Relaxed structures: InW on amorphous HfSiO4

The learned potential PET-MAD made the oxide and the electrode by melting and quenching. DFT then relaxed the atoms toward forces of 0.1 eV/Å.

A periodic stack of oxide and electrode (Hf19In29O76Si19W29), relaxed in r2SCAN:
172
Lattice="10.5 0 0 0 10.5 0 0 0 27.0352" pbc="T T T"
Si 3.176 3.76 0.037
O 2.668 7.989 0.014
O 6.739 5.011 0.08
Si 5.904 6.42 0.059
Si 2.355 9.584 0.109
Si 6.375 3.431 0.201
O 2.699 5.311 0.257
O 6.868 7.614 0.504
O 10.047 5.626 0.732
Si 9.821 9.951 0.745
O 6.239 10.42 0.78
O 3.506 10.361 0.909
Si 3.104 6.723 0.997
O 0.982 9.963 1.007
O 4.703 6.5 1.155
O 2.652 2.954 1.355
O 9.143 8.7 1.461
O 7.007 2.871 1.573
O 9.474 0.738 1.667
Si 4.878 10.491 1.75
Hf 7.243 8.773 2.035
O 10.382 2.86 2.238
O 2.371 7.036 2.375
Hf 10.311 4.827 2.519
O 5.14 9.082 2.564
O 4.71 1.157 2.804
Hf 8.375 2.18 2.782
Hf 0.713 0.94 2.883
Si 2.735 3.38 2.905
O 7.507 0.096 3.23
O 1.757 4.626 3.195
O 4.187 3.676 3.536
O 2.241 2.03 3.702
O 8.741 4.078 3.662
O 7.037 7.625 3.677
O 0.034 6.298 3.947
O 1.093 9.852 3.924
O 4.447 6.463 4.027
O 9.84 1.31 4.322
Hf 2.288 6.532 4.349
Hf 4.944 8.349 4.479
O 7.211 2.176 4.586
Si 7.039 0.528 4.733
Hf 4.111 1.514 4.772
O 3.095 8.317 5.069
O 5.548 10.481 5.057
Hf 4.744 4.728 5.169
Si 7.234 7.012 5.207
O 6.864 5.407 5.265
Si 10.087 6.574 5.504
Hf 8.326 3.846 5.704
O 2.961 5.234 5.695
O 8.722 7.428 5.651
Hf 1.585 9.538 5.767
O 8.089 0.053 5.855
O 2.939 0.433 5.884
Si 9.484 0.912 5.923
O 4.781 2.897 5.943
O 0.897 7.439 5.917
O 6.074 7.779 6.008
O 9.743 5.14 6.164
O 0.091 0.017 6.624
O 9.232 2.345 6.601
In 6.82 3.856 8.412
In 2.873 7.354 9.081
In 7.171 6.697 9.373
In 1.18 2.312 9.582
In 10.385 7.919 9.634
In 9.936 4.749 9.666
In 4.519 2.43 9.91
In 5.252 9.038 10.081
In 8.664 2.14 10.179
In 1.918 9.934 10.535
In 4.017 5.31 10.922
W 7.973 8.994 11.217
W 7.002 4.291 11.35
W 6.496 0.951 11.503
W 8.965 6.476 11.734
W 10.372 0.977 11.989
In 1.357 6.05 11.994
W 6.176 6.667 12.123
W 4.088 0.579 12.187
In 2.167 2.912 12.342
W 3.441 8.183 12.428
W 0.148 8.59 12.523
W 9.922 3.971 12.695
W 5.134 3.185 12.797
W 5.893 9.215 12.944
W 7.897 2.574 13.331
W 8.453 10.448 13.372
W 1.818 10.432 13.46
W 8.091 7.834 13.787
W 7.164 5.243 14.059
In 3.909 5.232 14.266
W 10.026 6.16 14.337
W 5.877 0.953 14.361
W 0.213 1.823 14.436
W 2.121 7.576 14.55
W 3.331 1.922 14.725
W 3.947 9.551 14.795
W 10.198 9.212 14.899
W 5.539 7.354 14.97
W 6.028 3.308 15.385
W 9.129 3.821 15.357
In 1.433 4.333 15.426
W 6.971 9.428 15.638
W 8.303 1.319 15.744
In 1.714 0.13 16.487
In 8.246 6.75 16.541
In 0.692 7.211 17.039
In 4.687 0.659 17.115
In 3.645 3.427 17.247
In 3.522 7.838 17.174
In 5.766 5.432 17.323
In 0.141 2.382 17.504
In 9.464 9.573 17.67
In 7.518 3.091 17.88
In 6.18 8.086 18.348
In 7.069 0.35 18.578
In 1.656 4.678 19.01
O 8.725 3.92 19.769
In 1.302 10.302 19.91
O 8.791 6.681 20.387
O 9.744 1.105 20.588
Si 8.151 5.166 20.63
O 1.65 2.03 20.701
Hf 10.297 3.044 20.892
O 6.581 5.112 20.904
O 7.379 0.297 21.544
O 3.548 3.67 21.57
Si 8.876 0.794 21.924
O 5.771 2.34 21.939
Si 9.526 6.69 21.876
Si 2.446 2.611 21.991
O 9.171 5.027 22.019
O 0.586 6.964 22.106
Hf 5.353 4.267 22.228
Si 6.164 0.892 22.464
O 8.893 2.373 22.496
O 1.101 3.473 22.586
O 4.959 10.348 22.602
O 8.667 7.619 22.868
O 9.541 10.299 22.971
O 2.799 1.56 23.18
O 1.608 9.402 23.339
O 4.199 5.561 23.363
O 6.169 7.285 23.397
O 6.67 4.207 23.761
Hf 1.587 7.375 23.774
O 6.942 1.188 23.931
Hf 3.442 10.243 23.885
O 3.606 7.986 24.025
Si 4.794 6.838 24.122
Si 7.586 7.688 24.086
Hf 8.009 3.024 24.302
Hf 0.886 3.445 24.595
Hf 0.123 10.191 24.609
O 1.072 5.6 24.726
O 0.019 1.687 24.752
O 7.349 9.116 24.8
O 9.512 4.165 25.138
O 0.199 7.974 25.098
O 8.143 6.649 25.193
O 4.782 0.016 25.357
Hf 6.62 0.181 25.724
O 5.15 6.599 25.678
O 2.056 10.202 25.686
O 2.426 3.21 25.776
Hf 9.904 6.117 25.858
O 7.066 2.431 26.102
O 9.375 10.194 26.271
O 4.763 3.408 27.026

A periodic stack of oxide and electrode (Hf19In29O76Si19W29), relaxed in r2SCAN:
172
Lattice="10.5 0 0 0 10.5 0 0 0 26.9606" pbc="T T T"
Si 1.826 7.185 0.048
Hf 5.702 3.074 0.095
O 3.964 10.301 0.113
O 8.995 8.215 0.234
O 5.701 6.479 0.276
O 9.23 0.656 0.496
O 6.245 9.018 0.508
Si 5.414 10.373 0.837
O 1.764 8.588 0.867
O 4.129 4.416 0.954
Hf 2.314 0.203 1.282
O 9.102 5.995 1.421
O 2.081 6.176 1.428
Si 5.784 7.673 1.374
O 0.309 3.756 1.633
O 2.84 2.031 1.668
O 6.591 3.768 1.808
Hf 2.22 3.94 1.87
O 4.339 7.969 1.998
Si 9.441 0.752 2.12
O 5.365 0.253 2.37
O 6.955 7.456 2.421
O 0.559 0.533 2.512
Hf 9.109 4.128 2.592
Hf 8.807 7.971 2.613
O 8.705 9.911 2.644
O 8.903 2.141 2.712
Hf 2.442 7.646 2.798
O 2.737 9.718 3.099
Si 6.042 4.211 3.299
O 5.177 5.599 3.267
O 0.457 7.889 3.355
O 2.339 4.048 3.793
O 5.21 3.01 3.975
O 7.423 4.492 4.138
O 10.06 4.992 4.059
Hf 4.858 9.909 4.127
O 3.155 6.788 4.401
Hf 1.523 0.343 4.47
Si 4.773 6.558 4.564
O 8.805 7.93 4.595
O 5.328 8.079 4.651
Si 10.375 8.09 4.926
O 1.055 2.125 5.009
O 3.426 0.526 5.113
O 5.997 0.44 5.236
Si 1.985 3.442 5.268
O 0.478 9.495 5.436
Si 10.301 5.322 5.63
Hf 4.963 2.097 5.689
O 5.371 5.737 5.808
O 0.339 6.859 5.848
O 3.286 3.102 6.129
O 1.081 4.47 6.158
Hf 7.022 4.79 6.324
O 8.979 5.053 6.478
O 6.387 3.026 6.713
In 2.254 6.074 8.046
In 5.704 8.996 8.152
In 7.825 1.551 8.77
In 2.389 1.278 8.969
In 6.552 6.015 9.087
In 8.458 8.629 9.236
In 4.093 4.411 9.385
In 8.924 4.195 9.728
In 5.199 0.871 9.832
In 0.277 6.604 9.934
In 3.713 7.724 10.203
In 1.184 9.564 10.15
In 0.835 3.145 10.635
In 6.454 3.306 10.996
In 9.204 0.676 11.088
W 3.472 2.461 11.546
W 7.976 6.372 11.548
In 6.5 9.204 11.502
W 2.647 5.379 11.79
W 5.373 5.856 11.854
W 9.546 8.428 11.926
W 3.502 10.163 12.022
W 1.677 7.716 12.415
W 10.383 5.348 12.515
W 0.869 10.418 12.974
W 4.291 7.835 13.118
W 9.542 2.469 13.26
W 1.707 3.301 13.366
W 4.656 3.808 13.384
W 7.643 4.686 13.522
In 6.7 1.825 13.611
W 7.255 7.598 13.735
W 3.552 1.311 13.918
W 8.729 10.194 13.86
W 5.541 9.872 14.22
W 10.222 7.55 14.342
W 2.416 5.945 14.414
W 2.386 9.258 14.673
W 5.217 5.855 14.814
W 0.657 1.562 14.998
W 10.207 4.535 14.991
W 3.077 3.708 15.559
W 8.084 6.079 15.569
W 4.678 8.175 15.805
W 10.382 9.648 15.828
In 8.52 1.857 16.104
In 6.117 3.561 16.239
In 7.416 9.134 16.315
W 0.701 6.417 16.417
In 3.952 0.626 16.58
In 3.468 5.901 17.397
In 1.034 3.547 17.474
In 2.242 8.691 17.535
In 6.259 6.495 17.705
In 9.584 8.09 18.074
In 0.367 0.704 18.228
In 9.047 5.233 18.218
In 8.799 2.539 19.074
O 2.147 2.315 20.442
O 4.807 3.19 20.452
O 4.165 0.574 20.576
O 3.137 8.509 20.624
Si 3.696 2.093 20.785
O 7.445 2.624 21.336
O 1.926 6.066 21.463
Si 3.09 7.186 21.492
O 4.591 6.548 21.599
O 9.965 1.831 21.915
Hf 5.807 3.235 22.146
Hf 3.706 9.851 22.05
Hf 1.312 1.938 22.196
O 8.066 10.031 22.431
O 3.664 2.142 22.537
O 1.72 10.462 22.615
Hf 8.253 1.455 22.721
O 5.559 9.331 22.672
O 6.595 5.196 22.772
Si 1.266 5.429 22.815
O 1.52 3.846 22.929
Si 5.143 5.929 22.985
O 10.243 5.88 22.985
O 2.872 7.942 22.986
O 4.336 4.512 23.1
Si 7.061 9.044 23.213
O 7.584 7.531 23.281
O 6.179 1.694 23.446
Hf 8.428 5.759 23.712
O 8.501 3.64 23.885
O 2.231 5.797 24.122
O 4.718 6.87 24.248
O 3.671 10.23 24.222
O 1.559 1.849 24.38
Hf 3.241 3.473 24.432
Si 3.085 7.174 24.49
Hf 1.602 10.14 24.643
Hf 5.329 0.516 24.843
O 8.496 1.287 24.837
O 6.962 9.613 24.808
O 10.211 9.644 24.921
Si 8.622 2.848 25.303
O 2.155 8.248 25.333
O 4.399 2.18 25.45
O 4.906 4.548 25.631
O 8.57 6.031 25.634
Si 1.06 2.353 25.905
O 10.096 2.986 25.945
Hf 8.675 9.929 26.054
O 2.109 3.543 26.182
O 7.447 3.338 26.267
O 3.232 6.512 26.259
O 0.44 6.581 26.441
O 1.327 0.838 26.509
Si 4.465 5.561 26.814
O 6.174 1.008 26.856
Si 9.382 6.636 26.898

A periodic stack of oxide and electrode (Hf19In29O76Si19W29), relaxed in r2SCAN:
172
Lattice="10.5 0 0 0 10.5 0 0 0 27.7087" pbc="T T T"
O 10.385 8.629 0.124
Hf 1.723 9.293 0.123
O 3.819 9.911 0.122
O 9.197 3.755 0.172
O 1.786 3.373 0.44
Si 8.829 8.759 0.453
O 8.351 10.325 0.579
O 5.683 7.902 0.682
O 1.337 0.558 0.762
O 4.27 1.843 0.932
Hf 7.507 4.238 1.004
Hf 0.09 4.635 1.184
O 2.718 7.887 1.519
O 7.221 2.144 1.553
Si 7.593 0.548 1.785
Hf 2.131 1.964 1.832
O 8.53 8.064 1.873
Hf 4.649 8.943 1.932
O 6.061 0.041 2.185
O 8.754 5.221 2.197
O 0.519 6.479 2.307
O 0.506 3.172 2.609
O 5.919 4.205 2.582
Hf 5.37 2.228 2.659
Si 1.706 7.486 2.748
O 3.318 10.393 2.734
O 8.525 0.43 3.111
O 1.072 8.97 3.112
O 3.471 2.808 3.199
Hf 9.121 6.937 3.347
O 4.733 7.781 3.563
O 1.388 1.087 3.654
Si 2.07 10.122 3.756
O 2.307 6.908 4.14
O 7.341 6.678 4.184
Hf 5.636 5.625 4.256
Hf 0.014 2.429 4.464
O 5.361 1.785 4.602
O 8.658 3.068 4.622
O 9.001 8.647 4.565
Si 8.787 10.262 4.58
O 3.772 4.905 5.04
O 10.214 5.881 4.972
O 9.937 0.653 5.235
Hf 3.531 2.956 5.224
O 2.596 9.678 5.184
O 1.533 3.456 5.386
O 6.425 4.272 5.386
Hf 3.855 8.111 5.465
O 7.397 10.236 5.451
Hf 1.796 5.631 5.727
Si 7.739 3.488 5.891
O 5.497 6.887 5.887
Hf 7.104 8.136 5.883
O 5.218 9.396 6.18
Hf 5.806 0.829 6.373
Si 9.521 5.826 6.509
O 4.003 1.707 6.729
O 2.715 7.072 6.732
O 7.212 2.242 6.783
O 8.704 4.452 6.785
O 8.538 7.052 6.751
O 0.438 5.807 7.314
In 0.067 1.936 8.19
In 2.688 0.992 8.365
In 3.47 4.45 8.73
In 1.384 7.515 8.683
In 9.674 9.506 8.737
In 6.764 8.388 8.92
In 7.941 2.039 9.222
In 5.609 0.434 9.764
In 0.83 3.689 10.42
In 5.376 6.033 10.379
In 2.953 9.659 10.508
In 8.95 7.404 10.677
In 3.632 2.412 10.951
In 8.381 4.281 10.988
In 0.096 0.636 11.065
In 2.383 6.314 11.126
W 5.851 8.53 11.765
In 7.719 0.472 11.949
In 5.971 3.718 12.257
W 0.749 8.562 12.511
W 10.201 5.644 12.624
W 4.864 0.476 12.764
W 7.199 6.392 12.924
W 2.192 3.949 13.003
W 3.466 8.609 13.008
W 2.2 0.699 13.062
W 10.346 2.908 13.111
W 8.698 8.604 13.228
W 4.585 6.221 13.495
W 10.141 0.382 14.012
W 1.968 6.473 13.966
W 4.166 2.684 14.112
W 6.109 8.978 14.248
W 8.23 4.268 14.286
In 6.794 1.464 14.764
W 9.881 6.872 14.777
W 1.28 9.066 14.9
W 0.536 4.348 15.212
W 5.848 4.604 15.18
W 3.933 10.455 15.179
W 1.9 1.867 15.298
W 7.182 6.934 15.464
W 3.178 4.528 15.626
W 4.054 7.525 15.622
W 8.448 9.555 15.55
W 9.36 2.323 15.698
W 8.906 5.085 16.572
W 1.728 6.455 16.555
In 4.354 2.208 17.005
In 5.863 9.243 17.146
In 0.238 0.333 17.156
In 9.792 7.797 17.506
In 2.561 9.142 17.581
In 6.99 3.345 17.655
In 7.881 0.653 17.86
In 6.667 6.284 18.245
In 3.811 5.243 18.264
In 4.35 7.855 19.649
O 0.409 4.939 20.66
O 8.447 4.121 20.998
O 8.643 6.772 21.028
O 7.364 9.6 21.025
O 2.886 3.539 21.098
Si 9.444 5.368 21.288
O 5.246 0.85 21.568
O 5.934 3.683 21.646
Si 1.634 4.438 21.647
O 7.724 1.7 21.715
Si 6.791 0.369 21.849
Si 7.485 3.283 21.976
Hf 4.418 2.61 22.095
O 2.21 5.806 22.319
Hf 7.706 8.053 22.262
O 0.974 3.509 22.83
O 9.727 5.414 22.868
O 6.054 7.352 23.099
O 1.966 8.36 23.079
O 7.025 10.219 23.381
O 7.791 3.636 23.535
Si 2.136 6.826 23.561
O 9.024 7.783 23.725
O 1.937 1.292 23.78
O 3.394 3.455 23.821
O 5.454 2.1 23.914
Si 1.839 2.886 24.03
Si 9.704 6.366 24.152
Hf 2.41 9.911 24.193
O 3.631 6.703 24.285
Si 5.258 6.746 24.371
O 4.325 9.779 24.365
O 5.852 5.171 24.482
O 0.814 6.496 24.523
Hf 5.803 0.384 24.825
Si 7.404 4.486 24.85
O 8.598 5.564 25.14
Hf 4.755 3.441 25.421
O 1.357 3.384 25.491
O 5.726 7.406 25.774
O 1.796 9.42 25.903
O 6.769 3.512 26.002
O 4.035 1.634 26.082
O 3.504 4.524 26.485
O 6.027 0.405 26.833
Si 1.931 4.257 26.762
O 7.927 8.052 27.008
Si 6.529 7.242 27.194
O 0.991 5.465 27.259
Si 4.549 0.792 27.397
O 6.782 5.701 27.609
